Relaxed structures: In0.0625Ga0.9375N/AlN on GaN(0001)

Each layer is strained to the substrate's lattice, and an alloy is one quasirandom cell.

A superlattice of the two layers (Al24Ga23InN48), relaxed in r2SCAN:
96
Lattice="6.364 0 0 -3.182 5.5114 0 0 0 30.3854" pbc="T T T"
N 0 1.837 0.681
N 3.182 1.835 0.68
N -1.59 4.593 0.68
N 1.589 4.593 0.68
Ga 1.591 0.918 1.32
Ga 4.773 0.919 1.32
Ga 0 3.673 1.32
Ga 3.182 3.674 1.311
N 1.59 0.919 3.283
N 4.775 0.919 3.283
N 0 3.672 3.283
N 3.182 3.674 3.269
Ga 0 1.837 3.919
Ga 3.182 1.842 3.902
Ga -1.595 4.59 3.903
Ga 1.595 4.59 3.903
N 0 1.837 5.894
N 3.182 1.846 5.862
N -1.599 4.588 5.862
N 1.599 4.588 5.862
Ga 1.607 0.909 6.491
Ga 4.758 0.91 6.491
Ga 0 3.692 6.491
Ga 3.182 3.674 6.518
N 1.685 0.865 8.437
N 4.68 0.865 8.437
N 0 3.782 8.437
N 3.182 3.674 8.503
Ga 3.182 1.828 9.129
Ga -1.583 4.597 9.129
Ga 1.583 4.598 9.129
In 0 1.837 9.166
N 3.182 1.834 11.115
N -1.588 4.595 11.115
N 1.588 4.595 11.115
N 0 1.837 11.292
Ga 1.608 0.909 11.798
Ga 4.756 0.909 11.798
Ga 0 3.695 11.798
Ga 3.182 3.674 11.75
N 3.182 3.674 13.727
N 1.601 0.913 13.758
N 4.763 0.913 13.758
N 0 3.686 13.758
Ga 0 1.837 14.362
Ga 3.182 1.842 14.385
Ga -1.595 4.591 14.385
Ga 1.595 4.591 14.385
N 0 1.837 16.339
N 3.182 1.84 16.351
N -1.593 4.592 16.351
N 1.593 4.592 16.351
Al 1.589 0.92 16.899
Al 4.775 0.92 16.899
Al 0 3.672 16.899
Al 3.182 3.674 16.907
N 1.59 0.919 18.793
N 4.773 0.919 18.793
N 0 3.674 18.793
N 3.182 3.674 18.797
Al 0 1.837 19.358
Al 3.182 1.837 19.357
Al -1.591 4.593 19.357
Al 1.591 4.593 19.357
N 0 1.837 21.249
N 3.182 1.837 21.248
N -1.591 4.593 21.248
N 1.59 4.593 21.248
Al 1.591 0.918 21.811
Al 4.773 0.918 21.811
Al 0 3.675 21.811
Al 3.182 3.674 21.808
N 1.591 0.919 23.703
N 4.773 0.919 23.703
N 0 3.674 23.703
N 3.182 3.674 23.7
Al 0 1.837 24.267
Al 3.182 1.837 24.264
Al -1.591 4.593 24.264
Al 1.591 4.593 24.264
N 0 1.837 26.157
N 3.182 1.837 26.155
N -1.591 4.593 26.155
N 1.591 4.593 26.155
Al 1.591 0.919 26.718
Al 4.773 0.919 26.718
Al 0 3.674 26.718
Al 3.182 3.674 26.719
N 1.592 0.918 28.61
N 4.772 0.918 28.61
N 0 3.675 28.61
N 3.182 3.674 28.611
Al 0 1.837 29.173
Al 3.182 1.836 29.171
Al -1.59 4.593 29.171
Al 1.59 4.593 29.171
